Relaxed crystal structures

ScAlN2 (Pmc21), relaxed in HSE06:
{"group": "Pmc2_1", "cell": {"a": 3.327, "b": 5.905, "c": 4.921}, "sites": [["Sc", "2a", 0, 0.1757, 0], ["Al", "2b", 0.5, 0.3405, 0.481], ["N", "2a", 0, 0.1824, 0.5624], ["N", "2b", 0.5, 0.3587, 0.0986]]}

Sc12Al11AsN24 (Pm), relaxed in HSE06:
{"group": "Pm", "cell": {"a": 7.632, "b": 10.197, "c": 7.662, "beta": 102.6}, "sites": [["Sc", "1a", 0, 0, 0], ["Sc", "1a", 0.0686, 0, 0.4213], ["Sc", "1a", 0.4946, 0, 0.4924], ["Sc", "1a", 0.573, 0, 0.9188], ["Sc", "2c", 0.0717, 0.3304, 0.4141], ["Sc", "2c", 0.5061, 0.3325, 0.5053], ["Sc", "2c", 0.5635, 0.3295, 0.9287], ["Sc", "2c", 0.9824, 0.3286, 0.985], ["Al", "1b", 0.2487, 0.5, 0.7586], ["Al", "1b", 0.3362, 0.5, 0.1747], ["Al", "1b", 0.7452, 0.5, 0.2613], ["Al", "2c", 0.2516, 0.1648, 0.7648], ["Al", "2c", 0.3364, 0.1678, 0.1738], ["Al", "2c", 0.7472, 0.1662, 0.2672], ["Al", "2c", 0.844, 0.1571, 0.6782], ["As", "1b", 0.8289, 0.5, 0.6598], ["N", "1a", 0.2265, 0, 0.2223], ["N", "1a", 0.2946, 0, 0.6501], ["N", "1a", 0.7269, 0, 0.7143], ["N", "1a", 0.7938, 0, 0.1541], ["N", "1b", 0.0302, 0.5, 0.8447], ["N", "1b", 0.4288, 0.5, 0.9681], ["N", "1b", 0.5413, 0.5, 0.3597], ["N", "1b", 0.9439, 0.5, 0.4671], ["N", "2c", 0.0517, 0.163, 0.8657], ["N", "2c", 0.2181, 0.3335, 0.2088], ["N", "2c", 0.2928, 0.3328, 0.6492], ["N", "2c", 0.4372, 0.1628, 0.9734], ["N", "2c", 0.5425, 0.1689, 0.3635], ["N", "2c", 0.7223, 0.303, 0.7424], ["N", "2c", 0.7917, 0.3337, 0.1558], ["N", "2c", 0.9384, 0.1669, 0.4722]]}

PrSc11Al12N24 (Pm), relaxed in HSE06:
{"group": "Pm", "cell": {"a": 7.751, "b": 9.994, "c": 7.759, "beta": 99.02}, "sites": [["Pr", "1a", 0, 0, 0], ["Sc", "1a", 0.0855, 0, 0.4431], ["Sc", "1a", 0.5085, 0, 0.505], ["Sc", "1a", 0.557, 0, 0.9169], ["Sc", "2c", 0.0072, 0.3369, 0.0006], ["Sc", "2c", 0.0772, 0.3337, 0.4262], ["Sc", "2c", 0.5019, 0.3374, 0.4995], ["Sc", "2c", 0.5797, 0.3334, 0.9271], ["Al", "1b", 0.2394, 0.5, 0.7496], ["Al", "1b", 0.33, 0.5, 0.1601], ["Al", "1b", 0.7395, 0.5, 0.2505], ["Al", "1b", 0.8292, 0.5, 0.6598], ["Al", "2c", 0.2366, 0.1741, 0.7488], ["Al", "2c", 0.337, 0.1704, 0.1657], ["Al", "2c", 0.7382, 0.1663, 0.254], ["Al", "2c", 0.8172, 0.1706, 0.6524], ["N", "1a", 0.2935, 0, 0.2823], ["N", "1a", 0.3442, 0, 0.7074], ["N", "1a", 0.7577, 0, 0.7578], ["N", "1a", 0.8602, 0, 0.2468], ["N", "1b", 0.042, 0.5, 0.5719], ["N", "1b", 0.1531, 0.5, 0.9624], ["N", "1b", 0.5428, 0.5, 0.0725], ["N", "1b", 0.6532, 0.5, 0.4628], ["N", "2c", 0.0358, 0.1704, 0.5774], ["N", "2c", 0.1668, 0.1822, 0.9658], ["N", "2c", 0.2938, 0.336, 0.2855], ["N", "2c", 0.3631, 0.3354, 0.714], ["N", "2c", 0.5466, 0.1658, 0.0709], ["N", "2c", 0.6403, 0.1718, 0.4584], ["N", "2c", 0.7932, 0.3339, 0.7836], ["N", "2c", 0.8626, 0.3329, 0.2156]]}

Sc11GaAl12N24 (Pm), relaxed in HSE06:
{"group": "Pm", "cell": {"a": 7.676, "b": 9.912, "c": 7.678, "beta": 98.94}, "sites": [["Sc", "1a", 0, 0, 0], ["Sc", "1a", 0.0879, 0, 0.4305], ["Sc", "1a", 0.5135, 0, 0.5074], ["Sc", "2c", 0.0109, 0.3328, 0.0007], ["Sc", "2c", 0.0832, 0.3316, 0.4258], ["Sc", "2c", 0.5089, 0.3333, 0.4985], ["Sc", "2c", 0.5849, 0.3305, 0.9255], ["Ga", "1a", 0.5697, 0, 0.9153], ["Al", "1b", 0.2444, 0.5, 0.7491], ["Al", "1b", 0.3344, 0.5, 0.1583], ["Al", "1b", 0.7436, 0.5, 0.2485], ["Al", "1b", 0.8337, 0.5, 0.6592], ["Al", "2c", 0.2426, 0.1663, 0.7534], ["Al", "2c", 0.3362, 0.1621, 0.1595], ["Al", "2c", 0.7442, 0.1623, 0.2473], ["Al", "2c", 0.8296, 0.1675, 0.6603], ["N", "1a", 0.3041, 0, 0.2885], ["N", "1a", 0.3644, 0, 0.7194], ["N", "1a", 0.781, 0, 0.7847], ["N", "1a", 0.875, 0, 0.2247], ["N", "1b", 0.0468, 0.5, 0.5688], ["N", "1b", 0.1548, 0.5, 0.9614], ["N", "1b", 0.5468, 0.5, 0.0685], ["N", "1b", 0.6547, 0.5, 0.4615], ["N", "2c", 0.0446, 0.1662, 0.5754], ["N", "2c", 0.1528, 0.1638, 0.9653], ["N", "2c", 0.2991, 0.3318, 0.2793], ["N", "2c", 0.3655, 0.3322, 0.7145], ["N", "2c", 0.5487, 0.1566, 0.0629], ["N", "2c", 0.6539, 0.1671, 0.4602], ["N", "2c", 0.798, 0.3338, 0.7819], ["N", "2c", 0.8643, 0.3319, 0.2132]]}

TlSc11Al12N24 (Pm), relaxed in r2SCAN:
{"group": "Pm", "cell": {"a": 7.756, "b": 9.914, "c": 7.763, "beta": 98.38}, "sites": [["Tl", "1a", 0, 0, 0], ["Sc", "1a", 0.0952, 0, 0.4334], ["Sc", "1a", 0.5209, 0, 0.5088], ["Sc", "1a", 0.5798, 0, 0.925], ["Sc", "2c", 0.0139, 0.3327, 0.0039], ["Sc", "2c", 0.0879, 0.3335, 0.4292], ["Sc", "2c", 0.5118, 0.3351, 0.503], ["Sc", "2c", 0.5878, 0.3338, 0.9281], ["Al", "1b", 0.2475, 0.5, 0.7542], ["Al", "1b", 0.338, 0.5, 0.1635], ["Al", "1b", 0.7485, 0.5, 0.2537], ["Al", "1b", 0.8384, 0.5, 0.6637], ["Al", "2c", 0.2478, 0.1675, 0.7527], ["Al", "2c", 0.3433, 0.1657, 0.1682], ["Al", "2c", 0.7474, 0.1691, 0.2535], ["Al", "2c", 0.8345, 0.1694, 0.6578], ["N", "1a", 0.3153, 0, 0.2942], ["N", "1a", 0.3667, 0, 0.7175], ["N", "1a", 0.7808, 0, 0.7639], ["N", "1a", 0.8682, 0, 0.2375], ["N", "1b", 0.0525, 0.5, 0.5774], ["N", "1b", 0.1612, 0.5, 0.9682], ["N", "1b", 0.5526, 0.5, 0.0775], ["N", "1b", 0.6627, 0.5, 0.4679], ["N", "2c", 0.0515, 0.1671, 0.5785], ["N", "2c", 0.1712, 0.1716, 0.9698], ["N", "2c", 0.3047, 0.3338, 0.288], ["N", "2c", 0.3714, 0.3337, 0.7202], ["N", "2c", 0.5548, 0.1671, 0.0755], ["N", "2c", 0.659, 0.1706, 0.4642], ["N", "2c", 0.8048, 0.3332, 0.787], ["N", "2c", 0.8728, 0.3338, 0.2203]]}

AcSc11Al12N24 (Pm), relaxed in r2SCAN:
{"group": "Pm", "cell": {"a": 7.784, "b": 9.981, "c": 7.809, "beta": 98.06}, "sites": [["Sc", "1a", 0, 0, 0], ["Sc", "1a", 0.0377, 0, 0.4061], ["Sc", "1a", 0.4598, 0, 0.4633], ["Sc", "2c", 0.0475, 0.3394, 0.4144], ["Sc", "2c", 0.4706, 0.3334, 0.486], ["Sc", "2c", 0.5378, 0.3374, 0.9112], ["Sc", "2c", 0.9676, 0.3332, 0.9857], ["Al", "1b", 0.2164, 0.5, 0.7521], ["Al", "1b", 0.3068, 0.5, 0.1631], ["Al", "1b", 0.7174, 0.5, 0.2512], ["Al", "1b", 0.8059, 0.5, 0.6614], ["Al", "2c", 0.2066, 0.1707, 0.7446], ["Al", "2c", 0.3109, 0.1765, 0.1639], ["Al", "2c", 0.7352, 0.172, 0.2626], ["Al", "2c", 0.8082, 0.1663, 0.6561], ["Ac", "1a", 0.5544, 0, 0.9164], ["N", "1a", 0.209, 0, 0.2066], ["N", "1a", 0.2513, 0, 0.6291], ["N", "1a", 0.6848, 0, 0.6506], ["N", "1a", 0.8041, 0, 0.1651], ["N", "1b", 0.0008, 0.5, 0.8365], ["N", "1b", 0.39, 0.5, 0.9481], ["N", "1b", 0.5026, 0.5, 0.3375], ["N", "1b", 0.8894, 0.5, 0.447], ["N", "2c", 0.182, 0.3361, 0.1971], ["N", "2c", 0.2516, 0.3366, 0.6255], ["N", "2c", 0.3709, 0.1855, 0.9432], ["N", "2c", 0.512, 0.1716, 0.3287], ["N", "2c", 0.6814, 0.3324, 0.6938], ["N", "2c", 0.7512, 0.3337, 0.1258], ["N", "2c", 0.9083, 0.1745, 0.4537], ["N", "2c", 0.9946, 0.1648, 0.8392]]}

LaSc11Al12N24 (Pm), relaxed in HSE06:
{"group": "Pm", "cell": {"a": 7.756, "b": 9.988, "c": 7.766, "beta": 98.78}, "sites": [["La", "1a", 0, 0, 0], ["Sc", "1a", 0.0872, 0, 0.4461], ["Sc", "1a", 0.5102, 0, 0.507], ["Sc", "1a", 0.5555, 0, 0.9169], ["Sc", "2c", 0.0089, 0.3369, 0.0021], ["Sc", "2c", 0.0779, 0.3336, 0.4276], ["Sc", "2c", 0.5023, 0.3378, 0.5003], ["Sc", "2c", 0.5807, 0.3333, 0.9284], ["Al", "1b", 0.2406, 0.5, 0.7509], ["Al", "1b", 0.3312, 0.5, 0.1614], ["Al", "1b", 0.7409, 0.5, 0.252], ["Al", "1b", 0.8304, 0.5, 0.6616], ["Al", "2c", 0.2374, 0.1746, 0.7504], ["Al", "2c", 0.339, 0.1702, 0.1678], ["Al", "2c", 0.7395, 0.1661, 0.2556], ["Al", "2c", 0.8167, 0.1709, 0.653], ["N", "1a", 0.2953, 0, 0.2844], ["N", "1a", 0.3435, 0, 0.7083], ["N", "1a", 0.7544, 0, 0.7562], ["N", "1a", 0.8627, 0, 0.2504], ["N", "1b", 0.0436, 0.5, 0.5739], ["N", "1b", 0.1549, 0.5, 0.9642], ["N", "1b", 0.5447, 0.5, 0.0746], ["N", "1b", 0.6551, 0.5, 0.4649], ["N", "2c", 0.0366, 0.1707, 0.5803], ["N", "2c", 0.1695, 0.182, 0.9684], ["N", "2c", 0.2951, 0.3361, 0.2873], ["N", "2c", 0.3646, 0.3355, 0.7157], ["N", "2c", 0.549, 0.1655, 0.0726], ["N", "2c", 0.6408, 0.1725, 0.4595], ["N", "2c", 0.7949, 0.3338, 0.7859], ["N", "2c", 0.8646, 0.3327, 0.2175]]}

Sc12Al11SbN24 (Pm), relaxed in HSE06:
{"group": "Pm", "cell": {"a": 7.662, "b": 10.16, "c": 7.716, "beta": 100.53}, "sites": [["Sc", "1a", 0, 0, 0], ["Sc", "1a", 0.0676, 0, 0.4207], ["Sc", "1a", 0.4934, 0, 0.4908], ["Sc", "1a", 0.5717, 0, 0.9172], ["Sc", "2c", 0.0674, 0.3305, 0.4119], ["Sc", "2c", 0.4988, 0.3352, 0.4992], ["Sc", "2c", 0.5611, 0.328, 0.9296], ["Sc", "2c", 0.983, 0.3267, 0.9859], ["Al", "1b", 0.2435, 0.5, 0.754], ["Al", "1b", 0.3277, 0.5, 0.1642], ["Al", "1b", 0.7402, 0.5, 0.2538], ["Al", "2c", 0.2483, 0.1645, 0.7607], ["Al", "2c", 0.3336, 0.1671, 0.1716], ["Al", "2c", 0.7438, 0.1658, 0.2646], ["Al", "2c", 0.8413, 0.1548, 0.6758], ["Sb", "1b", 0.7996, 0.5, 0.6624], ["N", "1a", 0.2191, 0, 0.2153], ["N", "1a", 0.2863, 0, 0.6414], ["N", "1a", 0.7167, 0, 0.7047], ["N", "1a", 0.7848, 0, 0.146], ["N", "1b", 0.0262, 0.5, 0.8476], ["N", "1b", 0.4206, 0.5, 0.9552], ["N", "1b", 0.5272, 0.5, 0.3404], ["N", "1b", 0.9317, 0.5, 0.4523], ["N", "2c", 0.0433, 0.1613, 0.8566], ["N", "2c", 0.2095, 0.3321, 0.2006], ["N", "2c", 0.2817, 0.3327, 0.6389], ["N", "2c", 0.4271, 0.1621, 0.9646], ["N", "2c", 0.5335, 0.1698, 0.3557], ["N", "2c", 0.7159, 0.2982, 0.7386], ["N", "2c", 0.783, 0.3323, 0.1471], ["N", "2c", 0.929, 0.1664, 0.4639]]}

Sc11InAl12N24 (Pm), relaxed in HSE06:
{"group": "Pm", "cell": {"a": 7.72, "b": 9.93, "c": 7.721, "beta": 98.87}, "sites": [["Sc", "1a", 0, 0, 0], ["Sc", "1a", 0.0774, 0, 0.4267], ["Sc", "1a", 0.4973, 0, 0.4913], ["Sc", "2c", 0.0728, 0.334, 0.4206], ["Sc", "2c", 0.4985, 0.3336, 0.4955], ["Sc", "2c", 0.5738, 0.3329, 0.9219], ["Sc", "2c", 0.9996, 0.3333, 0.9958], ["In", "1a", 0.5673, 0, 0.9115], ["Al", "1b", 0.2333, 0.5, 0.7457], ["Al", "1b", 0.3237, 0.5, 0.1551], ["Al", "1b", 0.7332, 0.5, 0.2457], ["Al", "1b", 0.8234, 0.5, 0.6557], ["Al", "2c", 0.2292, 0.1683, 0.7438], ["Al", "2c", 0.3236, 0.1666, 0.1551], ["Al", "2c", 0.736, 0.1655, 0.2483], ["Al", "2c", 0.8223, 0.1679, 0.6554], ["N", "1a", 0.2881, 0, 0.2762], ["N", "1a", 0.3425, 0, 0.6975], ["N", "1a", 0.7939, 0, 0.7776], ["N", "1a", 0.8622, 0, 0.2193], ["N", "1b", 0.0364, 0.5, 0.5675], ["N", "1b", 0.1451, 0.5, 0.9586], ["N", "1b", 0.5366, 0.5, 0.0671], ["N", "1b", 0.6452, 0.5, 0.4588], ["N", "2c", 0.0335, 0.1687, 0.5665], ["N", "2c", 0.1455, 0.1664, 0.9585], ["N", "2c", 0.2885, 0.3333, 0.2778], ["N", "2c", 0.3558, 0.333, 0.7109], ["N", "2c", 0.5383, 0.1681, 0.0711], ["N", "2c", 0.6437, 0.1671, 0.4596], ["N", "2c", 0.7884, 0.3336, 0.7791], ["N", "2c", 0.8565, 0.3335, 0.2106]]}

BiSc12Al11N24 (Pm), relaxed in HSE06:
{"group": "Pm", "cell": {"a": 7.728, "b": 10.129, "c": 7.758, "beta": 99.65}, "sites": [["Bi", "1a", 0, 0, 0], ["Sc", "1b", 0.1649, 0.5, 0.3146], ["Sc", "1b", 0.2432, 0.5, 0.7466], ["Sc", "1b", 0.6711, 0.5, 0.8219], ["Sc", "1b", 0.7455, 0.5, 0.2449], ["Sc", "2c", 0.177, 0.1744, 0.3313], ["Sc", "2c", 0.2433, 0.1707, 0.7404], ["Sc", "2c", 0.657, 0.171, 0.8086], ["Sc", "2c", 0.7403, 0.1754, 0.2505], ["Al", "1a", 0.4166, 0, 0.0683], ["Al", "1a", 0.4908, 0, 0.4718], ["Al", "1a", 0.8967, 0, 0.5604], ["Al", "2c", 0.4017, 0.3353, 0.068], ["Al", "2c", 0.4924, 0.3395, 0.4772], ["Al", "2c", 0.9019, 0.3347, 0.5709], ["Al", "2c", 0.9912, 0.3412, 0.9797], ["N", "1a", 0.2353, 0, 0.8719], ["N", "1a", 0.3053, 0, 0.2709], ["N", "1a", 0.7005, 0, 0.3784], ["N", "1a", 0.7855, 0, 0.7601], ["N", "1b", 0.0251, 0.5, 0.5332], ["N", "1b", 0.457, 0.5, 0.6047], ["N", "1b", 0.5241, 0.5, 0.0319], ["N", "1b", 0.9549, 0.5, 0.0953], ["N", "2c", 0.0204, 0.1662, 0.538], ["N", "2c", 0.2029, 0.3338, 0.8884], ["N", "2c", 0.3158, 0.3384, 0.2801], ["N", "2c", 0.4482, 0.1699, 0.5873], ["N", "2c", 0.5268, 0.1704, 0.0313], ["N", "2c", 0.7036, 0.3387, 0.3935], ["N", "2c", 0.8109, 0.3325, 0.7807], ["N", "2c", 0.9571, 0.2049, 0.1326]]}

Sc12Al11SbN24 (P1), no spin, relaxed in HSE06:
{"group": "P1", "cell": {"a": 7.733, "b": 10.055, "c": 7.716, "alpha": 91.14, "beta": 99.49, "gamma": 88.63}, "sites": [["Sc", "1a", 0, 0, 0], ["Sc", "1a", 0.0803, -0.0121, 0.4304], ["Sc", "1a", 0.5194, -0.0122, 0.5205], ["Sc", "1a", 0.5831, -0.0282, 0.9176], ["Sc", "1a", 0.0883, 0.3189, 0.4331], ["Sc", "1a", 0.0783, 0.6579, 0.4367], ["Sc", "1a", 0.4992, 0.3239, 0.4919], ["Sc", "1a", 0.5024, 0.6758, 0.5133], ["Sc", "1a", 0.5804, 0.3159, 0.9301], ["Sc", "1a", 0.5692, 0.6675, 0.9289], ["Sc", "1a", 1.0201, 0.3272, 1.0182], ["Sc", "1a", 1.0153, 0.6668, 1.0174], ["Al", "1a", 0.263, 0.4886, 0.7743], ["Al", "1a", 0.3562, 0.4964, 0.1876], ["Al", "1a", 0.7542, 0.4906, 0.2626], ["Al", "1a", 0.2649, 0.1549, 0.7748], ["Al", "1a", 0.2518, 0.8238, 0.7733], ["Al", "1a", 0.3536, 0.1514, 0.1806], ["Al", "1a", 0.3407, 0.832, 0.1871], ["Al", "1a", 0.7566, 0.1528, 0.2688], ["Al", "1a", 0.7543, 0.8249, 0.2713], ["Al", "1a", 0.8616, 0.1673, 0.6808], ["Al", "1a", 0.8389, 0.8516, 0.6871], ["Sb", "1a", 0.8254, 0.4997, 0.6832], ["N", "1a", 0.2162, -0.0017, 0.2156], ["N", "1a", 0.2919, -0.0127, 0.6504], ["N", "1a", 0.7419, 0.0227, 0.7262], ["N", "1a", 0.7933, -0.0154, 0.1482], ["N", "1a", 0.0503, 0.4929, 0.8688], ["N", "1a", 0.4403, 0.4881, 0.9726], ["N", "1a", 0.5526, 0.4964, 0.3683], ["N", "1a", 0.9385, 0.4873, 0.4643], ["N", "1a", 0.056, 0.1678, 0.8648], ["N", "1a", 0.0368, 0.8266, 0.8615], ["N", "1a", 0.2394, 0.3284, 0.2269], ["N", "1a", 0.2263, 0.6629, 0.2278], ["N", "1a", 0.2971, 0.3206, 0.6523], ["N", "1a", 0.2832, 0.6519, 0.6532], ["N", "1a", 0.4453, 0.1501, 0.9702], ["N", "1a", 0.4173, 0.8238, 0.9781], ["N", "1a", 0.5477, 0.1527, 0.3624], ["N", "1a", 0.541, 0.8296, 0.3537], ["N", "1a", 0.7221, 0.3198, 0.7097], ["N", "1a", 0.6327, 0.7789, 0.7285], ["N", "1a", 0.7962, 0.3201, 0.1475], ["N", "1a", 0.7952, 0.6554, 0.1472], ["N", "1a", 0.942, 0.159, 0.4651], ["N", "1a", 0.9298, 0.8244, 0.4749]]}
